Relaxed structures: In0.9375Ga0.0625As/In0.5Al0.5As on In0.875Al0.125As(001)

Each layer is strained to the substrate's lattice, and an alloy is one quasirandom cell.

A superlattice of the two layers (Al12As48GaIn35), relaxed in r2SCAN:
96
Lattice="8.5334 0 0 0 8.5334 0 0 0 35.3291" pbc="T T T"
In 4.278 4.285 0.811
In 8.52 4.284 0.761
In 4.278 8.514 0.769
In 8.521 8.516 0.759
As 6.403 0.002 2.311
As 2.119 4.272 2.307
As 6.413 4.264 2.327
As 2.13 8.528 2.292
In 2.129 6.404 3.837
In 6.405 6.404 3.84
In 2.13 2.129 3.852
In 6.405 2.129 3.85
As 4.279 2.133 5.392
As 8.522 2.132 5.4
As 0 6.402 5.367
As 4.268 6.4 5.359
In 4.29 4.286 6.913
In 8.512 4.286 6.916
In 4.29 8.514 6.912
In 8.512 8.515 6.916
As 2.134 0 8.403
As 2.135 4.266 8.408
As 6.401 4.365 8.497
As 6.401 8.435 8.493
In 2.131 2.13 9.927
In 6.404 2.131 9.927
In 2.132 6.403 9.926
Ga 6.403 6.404 9.925
As 4.268 2.122 11.44
As 4.367 6.41 11.35
As 8.435 6.403 11.362
As 0.001 2.131 11.453
In 4.285 4.288 12.907
In 8.514 4.29 12.942
In 4.287 8.51 12.949
In 8.515 8.511 12.952
As 2.151 4.279 14.437
As 6.381 4.267 14.47
As 2.136 8.523 14.473
As 6.4 8.532 14.508
In 2.156 2.15 16
In 6.38 2.149 16.013
In 2.156 6.386 15.998
In 6.379 6.384 16.012
As 8.528 2.226 17.522
As 0.004 6.306 17.502
As 4.275 2.129 17.601
As 4.263 6.403 17.582
Al 4.277 4.279 18.885
Al 8.519 4.279 18.888
Al 4.278 8.52 18.905
In 8.515 8.521 18.936
As 2.135 4.265 20.158
As 6.394 4.355 20.228
As 2.251 0.004 20.29
As 6.275 8.445 20.359
In 6.361 2.173 21.75
Al 6.363 6.361 21.709
In 2.177 2.177 21.76
In 2.174 6.36 21.751
As 8.416 6.397 23.086
As 8.532 2.131 23.22
As 4.392 6.282 23.21
As 4.272 2.239 23.345
Al 4.303 4.301 24.691
In 8.49 4.305 24.685
In 4.306 8.489 24.693
In 8.489 8.489 24.686
As 2.24 4.384 26.051
As 6.285 4.27 26.174
As 2.13 8.425 26.17
As 6.399 0.001 26.292
In 2.173 2.174 27.525
Al 6.366 2.17 27.538
Al 2.168 6.366 27.515
Al 6.367 6.367 27.528
As 0 6.277 28.769
As 8.426 2.25 28.888
As 4.268 6.397 28.895
As 4.382 2.136 29.014
In 8.493 8.493 30.227
Al 4.299 4.302 30.271
Al 8.498 4.303 30.255
Al 4.302 8.497 30.271
As 2.129 4.272 31.506
As 2.224 -0.001 31.585
As 6.401 4.389 31.637
As 6.305 8.418 31.717
In 2.151 2.158 33.077
In 6.383 2.156 33.088
In 2.15 6.381 33.088
Al 6.383 6.383 33.125
As 4.359 6.379 34.549
As 8.442 6.399 34.51
As 0.005 2.134 34.584
As 4.263 2.152 34.625
